Relaxed structures from a DFT study of interstitial H near the interface of monoclinic HfO2(001) on amorphous SiO2

They can include metastable forms and reference structures, such as a clean host or a free molecule. Learned potentials proposed many of the starting structures, and made any amorphous part.

A periodic cell (HHf100O356Si78, net moment 1 μB), relaxed in HSE06:
535
Lattice="11.5873 11.5557 0 -11.3424 11.5557 0 0 0 26.6217" pbc="T T T"
O -0.968 1.835 0.107
O 0.539 4.082 0.058
O 2.885 8.65 0.1
O -3.514 8.839 0.113
O 7.941 8.834 0.102
O -8.014 11.321 0.092
O 3.461 11.327 0.104
O -0.841 13.392 0.114
O 0.659 15.639 0.053
O 2.998 20.194 0.099
O 1.195 6.74 0.227
O 1.285 18.296 0.206
O -5.186 15.707 0.312
O 6.281 15.704 0.306
O -1.807 5.297 0.542
O 0.597 9.315 0.528
O -8.562 13.852 0.517
O 2.91 13.857 0.517
O -1.702 16.855 0.529
O 0.711 20.869 0.51
O -3.885 11.819 0.627
O 7.585 11.822 0.605
Hf -5.775 11.407 0.68
Hf 5.699 11.406 0.659
O -6.021 7.017 0.787
O 5.461 7.022 0.758
Hf 3.552 6.788 0.946
Hf -1.46 9.022 0.986
Hf 3.656 18.338 0.98
Hf -1.343 20.575 0.97
Hf 0.784 2.238 1.224
Hf -3.707 4.495 1.245
Hf 0.911 13.793 1.229
Hf -3.587 16.052 1.25
Hf -2.218 12.353 1.413
Hf 9.247 12.352 1.405
Hf 4.851 14.747 1.387
Hf -6.618 14.753 1.393
Hf 0.137 5.59 1.596
Hf -9.06 10.104 1.552
Hf 2.412 10.103 1.566
Hf 0.25 17.147 1.584
Hf -4.641 7.996 1.679
Hf 6.819 8.005 1.679
O 3.615 4.91 1.761
O -10.149 11.876 1.779
O 1.328 11.88 1.794
O 8.436 14.25 1.813
O -3.028 14.252 1.818
O 3.741 16.449 1.768
O -5.61 9.735 1.887
O 5.849 9.745 1.887
O -0.826 7.361 2.016
O -0.714 18.915 2.007
O -1.334 10.7 2.409
O 10.126 10.698 2.396
O -5.87 13.014 2.366
O 5.593 13.007 2.357
O 0.91 3.78 2.547
O -3.716 6.173 2.462
O 1.032 15.341 2.545
O -3.598 17.732 2.464
O -8.178 8.371 2.572
O 3.286 8.36 2.576
O -0.644 1.752 2.739
O -2.844 8.676 2.724
O 8.615 8.677 2.718
O -0.515 13.308 2.748
O 1.676 6.276 2.838
O -7.607 10.973 2.777
O 3.849 10.962 2.811
O -5.038 15.585 2.828
O 6.429 15.582 2.822
O 1.815 17.837 2.805
O -1.131 5.126 3.24
O -7.797 14.418 3.227
O 3.667 14.409 3.235
O -1.013 16.68 3.232
O 1.247 9.743 3.279
O -3.194 12.126 3.287
O 8.262 12.119 3.278
O 1.368 21.3 3.268
O -5.562 7.598 3.502
O 5.889 7.591 3.492
Hf 2.624 4.627 3.701
Hf -1.963 6.979 3.716
Hf -6.624 9.36 3.743
Hf -11.129 11.563 3.653
Hf 0.342 11.563 3.664
Hf -4.194 13.857 3.689
Hf 7.267 13.853 3.685
Hf 2.747 16.178 3.693
Hf -1.85 18.532 3.71
Hf 4.838 9.356 3.759
Hf -7.373 12.617 4.027
Hf 4.095 12.614 4.039
Hf 1.772 7.94 4.141
Hf -2.793 10.311 4.104
Hf 8.663 10.309 4.098
Hf 1.89 19.495 4.128
Hf -0.605 3.359 4.159
Hf -5.144 5.697 4.173
Hf -0.482 14.917 4.161
Hf -5.026 17.255 4.178
O -4.806 10.055 4.45
O 2.062 12.339 4.433
O -9.407 12.356 4.407
O -2.609 3.043 4.508
O 4.323 5.401 4.483
O 6.654 10.037 4.467
O -2.485 14.602 4.514
O 4.446 16.967 4.465
O -0.234 7.57 4.579
O -0.118 19.121 4.566
O 10.54 10.564 5.044
O -5.481 12.886 5.035
O 5.985 12.882 5.036
O 1.307 3.649 5.101
O -3.244 5.943 5.116
O -0.914 10.564 5.059
O 1.43 15.2 5.102
O -3.126 17.498 5.12
O -7.824 8.263 5.152
O 3.645 8.262 5.169
O -0.312 1.476 5.338
O -7.087 10.734 5.339
O 2.071 6.087 5.422
O -2.504 8.402 5.373
O 4.385 10.726 5.374
O -0.183 13.033 5.352
O -4.735 15.346 5.387
O 6.726 15.342 5.38
O 2.188 17.641 5.401
O -2.391 19.951 5.372
O 1.37 8.99 5.933
O -3.178 11.318 5.924
O 8.277 11.312 5.92
O -7.747 13.61 5.899
O 3.721 13.601 5.909
O 1.483 20.538 5.912
O -0.966 4.387 5.961
O -5.505 6.595 6.049
O -0.845 15.955 5.953
O 5.957 6.607 6.051
Hf 1.594 1.748 6.281
Hf -2.983 4.059 6.342
Hf -5.18 10.986 6.282
Hf 6.285 10.97 6.309
Hf 1.724 13.3 6.295
Hf -2.859 15.623 6.347
Hf -0.492 20.189 6.339
Hf 3.93 6.372 6.38
Hf -0.607 8.637 6.352
Hf 4.053 17.924 6.362
Hf -8.36 9.669 6.733
Hf -1.433 11.982 6.724
Hf 10.018 11.989 6.714
Hf -6.027 14.322 6.715
Hf 5.442 14.315 6.717
Hf 0.773 5.074 6.787
Hf -3.762 7.365 6.782
Hf 3.11 9.667 6.765
Hf 0.896 16.63 6.782
Hf -3.645 18.919 6.795
O -9.335 11.456 7.035
O 4.361 4.544 7.138
O -4.745 9.146 7.078
O 6.714 9.139 7.119
O 2.166 11.468 7.089
O -2.359 13.807 7.142
O 9.089 13.801 7.138
O 4.464 16.083 7.106
O -0.143 6.867 7.239
O -0.024 18.426 7.238
O -0.472 21.847 7.641
O 1.647 3.363 7.707
O -7.465 7.975 7.746
O -0.577 10.289 7.664
O -5.133 12.622 7.656
O 6.323 12.612 7.663
O 1.771 14.92 7.705
O -2.888 5.666 7.762
O 4 7.969 7.777
O -2.774 17.224 7.773
O 0.096 1.297 7.949
O -6.679 10.539 7.915
O 2.448 5.929 8.043
O -2.102 8.206 8.034
O 4.786 10.527 7.973
O 0.234 12.843 7.973
O -4.32 15.191 7.99
O 7.143 15.188 7.979
O 2.57 17.486 8.018
O -1.991 19.759 8.03
O 2.013 9.312 8.532
O -2.516 11.648 8.52
O 8.931 11.644 8.517
O -7.066 13.999 8.531
O 2.12 20.869 8.493
O -0.304 4.717 8.621
O 4.406 13.999 8.554
O -0.193 16.263 8.609
O 6.66 7.048 8.68
O -4.776 7.075 8.656
Hf -5.783 8.84 8.912
Hf -10.387 11.121 8.87
Hf 1.11 11.129 8.915
Hf -3.432 13.438 8.9
Hf 8.011 13.438 8.914
Hf 3.313 4.213 8.967
Hf 5.664 8.819 8.963
Hf 3.448 15.782 8.956
Hf -1.222 6.524 9.067
Hf -1.11 18.074 9.061
Hf -6.643 12.165 9.278
Hf 4.823 12.168 9.319
Hf 0.137 2.895 9.372
Hf -4.334 5.232 9.403
Hf -2.07 9.847 9.365
Hf 9.367 9.843 9.361
Hf 0.281 14.449 9.372
Hf -4.249 16.774 9.432
Hf 2.606 19.125 9.425
Hf 2.49 7.557 9.463
O -4.064 9.564 9.717
O -8.641 11.822 9.652
O 7.383 9.538 9.751
O 2.837 11.791 9.76
O -6.251 16.458 9.846
O 5.229 16.546 9.756
O -1.849 2.438 9.874
O 0.529 7.114 9.933
O -1.71 13.985 9.884
O 0.663 18.634 9.924
O -0.195 10.155 10.226
O -0.094 21.687 10.196
O 2.002 3.18 10.296
O -7.044 7.809 10.343
O -4.754 12.411 10.251
O 6.687 12.451 10.27
O 2.133 14.765 10.287
O -2.473 5.387 10.387
O 4.418 7.753 10.4
O -2.389 16.94 10.404
O 0.455 0.989 10.547
O -6.321 10.258 10.497
O -4.016 14.859 10.53
O 7.443 14.905 10.528
O 2.832 5.592 10.63
O 5.149 10.243 10.582
O 0.611 12.578 10.602
O 2.975 17.19 10.607
O -1.762 7.943 10.734
O -1.625 19.455 10.709
O 2.1 8.839 11.138
O -2.477 10.962 11.144
O 8.955 10.964 11.134
O -7.031 13.185 11.055
O 4.422 13.207 11.095
O 2.23 20.385 11.098
O -0.116 15.446 11.23
O -0.235 3.842 11.255
O -4.713 6.204 11.429
Hf -9.029 12.768 11.513
Hf 4.879 17.573 11.519
O -4.636 17.691 11.508
Hf -2.278 3.626 11.588
Hf 4.708 5.904 11.624
Hf 7.061 10.442 11.638
Hf -4.397 10.476 11.591
Hf 2.477 12.777 11.618
Hf -2.143 15.186 11.577
Hf 0.126 8.249 11.73
Hf 0.239 19.803 11.701
Hf 10.745 11.528 11.837
Hf -5.218 13.752 11.795
Hf 6.19 13.839 11.822
Hf 3.851 9.43 11.937
Hf -7.61 9.479 11.873
Hf -0.694 11.539 11.86
Hf 1.526 4.572 12.014
Hf 1.627 16.186 11.951
O -8.462 11.136 12.323
O 5.171 15.663 12.347
Hf -3.033 7.063 12.363
O -3.942 8.782 12.369
O 7.671 8.775 12.377
Hf -2.912 18.563 12.383
O 1.461 6.812 12.549
O 3.171 11.168 12.462
O -6.32 15.421 12.476
O 1.607 18.408 12.559
O -0.445 9.839 12.745
O -0.33 21.38 12.703
O 2.533 2.877 12.832
O 9.698 13.134 12.805
O -1.682 13.183 12.836
O 2.681 14.589 12.811
O -4.133 12.226 12.874
O 7.199 12.216 12.878
O 3.979 7.611 12.991
O -7.455 7.683 12.959
O -3.714 14.614 13.034
O 7.745 14.612 13.037
O -2.15 4.963 13.076
O -6.026 10.523 13.063
O -1.98 16.48 13.091
O -0.967 7.058 13.152
O 5.516 10.078 13.224
O 0.909 12.119 13.165
O -10.669 12.197 13.164
O -0.843 18.608 13.171
O 3.266 5.293 13.262
O 3.414 16.915 13.269
Si -7.362 14.702 13.528
Si 4.064 15.19 13.513
O 0.438 4.746 13.639
Si 2.699 6.783 13.584
O -6.562 13.181 13.574
Si -3.087 13.249 13.65
Si 8.297 13.205 13.63
O 4.986 13.729 13.601
O 0.611 16.326 13.631
Si 2.849 18.429 13.578
Si -0.899 5.571 13.927
Si -0.739 17.117 13.933
H 4.646 12.877 13.987
O 1.666 9.586 14.225
Si -6.328 11.632 14.205
O 1.719 21.363 14.267
O -3.357 6.988 14.351
Si 1.013 11.117 14.427
O -3.292 18.44 14.356
Si -10.659 11.261 14.472
Si 5.162 10.929 14.553
O -7.574 11.1 15.038
O 2.258 7.205 15.081
O 10.773 10.98 15.069
O -7.443 15.051 15.059
O 4.042 15.434 15.092
O 2.447 18.952 15.05
O -0.448 10.961 15.161
O 8.237 13.139 15.248
O -3.149 13.212 15.272
O -5.225 11.803 15.357
O -1.075 5.377 15.527
Si 1.493 8.567 15.505
O 8.995 9.037 15.537
O 4.195 10.09 15.541
O 6.36 11.47 15.484
O 2.059 11.707 15.54
O -0.91 16.919 15.533
Si 1.759 20.345 15.538
O -2.551 9.208 15.562
O -0.088 8.432 15.744
O -9.864 11.933 15.737
Si -3.226 7.717 15.761
Si -3.124 19.172 15.762
Si -1.08 9.707 15.987
O 0.226 20.189 15.994
Si -0.986 21.284 16.019
Si 6.972 12.764 16.231
Si -4.466 12.916 16.226
Si -8.567 11.128 16.291
O -4.686 7.84 16.416
O 6.77 7.87 16.413
Si 2.971 10.682 16.426
O 5.974 14.039 16.359
O -5.337 14.279 16.444
Si 4.653 14.976 16.498
Si -6.728 15.127 16.489
O -8.958 9.583 16.661
O 4.781 5.15 16.771
O 2.118 9.342 16.791
O -2.39 6.959 16.959
O -2.344 18.381 16.971
Si -1.204 5.87 17.057
Si -1.099 17.363 17.072
O 3.479 14.157 17.239
O 4.968 16.389 17.199
O -1.098 10.152 17.523
O 10.181 10.27 17.513
O -7.801 14.524 17.521
O 0.182 6.546 17.557
O -6.89 7.527 17.59
O -7.932 11.88 17.554
O 0.246 18.092 17.596
O 4.59 7.682 17.695
O 3.488 11.519 17.692
O -4.168 12.264 17.672
O 7.34 12.282 17.73
Si -5.44 8.254 17.762
Si 6.107 8.277 17.81
O -5.295 9.858 17.843
Si 4.21 6.12 17.942
O 6.341 9.852 17.974
O 2.634 5.964 18.148
O 2.705 17.449 18.125
Si 4.299 17.576 18.068
O -1.469 4.704 18.198
O -1.34 16.188 18.203
Si 3.113 12.992 18.278
Si -8.256 13.244 18.371
O 1.543 13.017 18.624
O 1.514 1.72 18.697
Si -4.487 10.998 18.665
Si 1.207 6.332 18.781
Si 7.05 11.057 18.779
Si 1.303 17.873 18.788
Si -1.429 10.462 19.058
Si 10.07 10.555 19.083
O 6.702 7.604 19.172
O -4.872 7.71 19.194
O -3.043 10.524 19.247
O 4.988 5.602 19.257
O 8.487 10.68 19.439
O 10.891 11.898 19.413
O -0.721 11.849 19.47
O 4.937 17.349 19.525
O 4.047 13.223 19.565
O 1.467 19.224 19.64
Si -0.783 4.361 19.66
O 0.637 5.138 19.707
O 1.32 7.663 19.666
O -7.344 13.26 19.685
Si -0.646 15.87 19.665
O 0.747 16.691 19.735
Si 0.384 1.457 19.83
Si 0.439 12.913 19.806
O -5.501 11.349 19.869
O 5.966 11.403 19.921
O -0.323 14.319 19.901
O -0.573 20.909 19.918
O -0.479 2.808 19.952
Si 6.162 6.363 20.05
O -0.756 9.303 19.972
Si -5.361 6.513 20.159
O -4.126 5.504 20.342
O -3.956 16.925 20.328
O -9.633 10.094 20.447
Si 0.706 8.862 20.524
O 1.782 10.081 20.457
Si 0.867 20.438 20.496
Si 4.887 12.36 20.638
Si -6.511 12.309 20.677
O -1.709 4.842 20.898
O -1.551 16.321 20.93
O -10.16 12.536 21.18
O 1.239 12.506 21.176
Si -3.167 5.008 21.543
O 5.485 6.782 21.471
O -7.663 11.524 21.539
O 3.752 11.561 21.512
O -5.501 13.233 21.519
O 5.826 13.369 21.455
O -5.909 6.938 21.632
Si -9.267 11.219 21.568
Si 2.159 11.212 21.568
Si -3.009 16.504 21.564
O -6.109 15.718 21.999
O 5.344 15.843 22.024
O 0.55 8.438 22.082
O 7.835 15.135 22.103
O 0.686 20.013 22.052
O -3.588 15.097 22.175
Si -5.094 14.516 22.383
Si 6.319 14.596 22.35
Si 5.046 5.672 22.563
Si 5.174 17.331 22.645
O -3.174 6.148 22.717
O -3.038 17.7 22.683
O -9.748 10.598 23.007
O 1.707 10.591 23.016
O 3.554 5.81 23.101
O 3.672 17.453 23.155
Si 0.745 9.317 23.422
Si 0.876 20.878 23.403
O -5.459 5.844 23.947
O -5.289 13.995 23.911
O 6.154 14.023 23.866
O -5.332 17.378 23.851
O -0.56 21.363 23.94
Si -4.054 6.6 24.019
O -0.689 9.802 23.961
Si -3.936 18.141 23.978
O 7.138 8.152 24.238
O -4.31 8.169 24.258
O -1.196 12.249 24.34
O 10.261 12.25 24.331
O -0.225 2.981 24.423
O 1.715 4.669 24.364
O -0.094 14.531 24.423
O 1.827 16.238 24.351
O -3.178 10.422 24.505
O 8.29 10.398 24.485
Si 3.225 5.168 24.56
O 1.341 8.408 24.614
O -7.819 12.983 24.594
O 3.641 12.981 24.589
Si 3.332 16.737 24.576
O 1.464 19.965 24.597
O -0.741 5.498 24.771
Si -1.65 10.763 24.81
Si 9.814 10.757 24.794
O -0.632 17.046 24.761
Si -6.541 13.976 24.906
Si 4.918 13.983 24.885
O -7.196 15.438 24.933
O 4.252 15.441 24.914
Si 0.341 4.352 25.071
Si 0.458 15.909 25.066
Si -0.37 1.607 25.21
Si -0.24 13.163 25.219
O -3.298 6.03 25.337
Si -4.176 9.415 25.3
Si 7.285 9.398 25.281
O -3.19 17.57 25.302
O 3.453 6.215 25.708
O -5.51 10.192 25.721
O 5.956 10.186 25.703
O -10.214 12.627 25.68
O 1.256 12.626 25.694
Si -1.757 6.212 25.796
O 3.555 17.746 25.755
Si -1.654 17.763 25.777
O -1.3 7.718 26.026
Si -8.58 12.648 25.986
Si 2.893 12.65 25.99
O -1.202 19.271 26.008
Si 1.385 8.221 26.21
Si 1.502 19.773 26.194
O -1.486 10.762 26.427
O 9.976 10.756 26.411
O -6.139 13.38 26.378
O 5.332 13.384 26.354
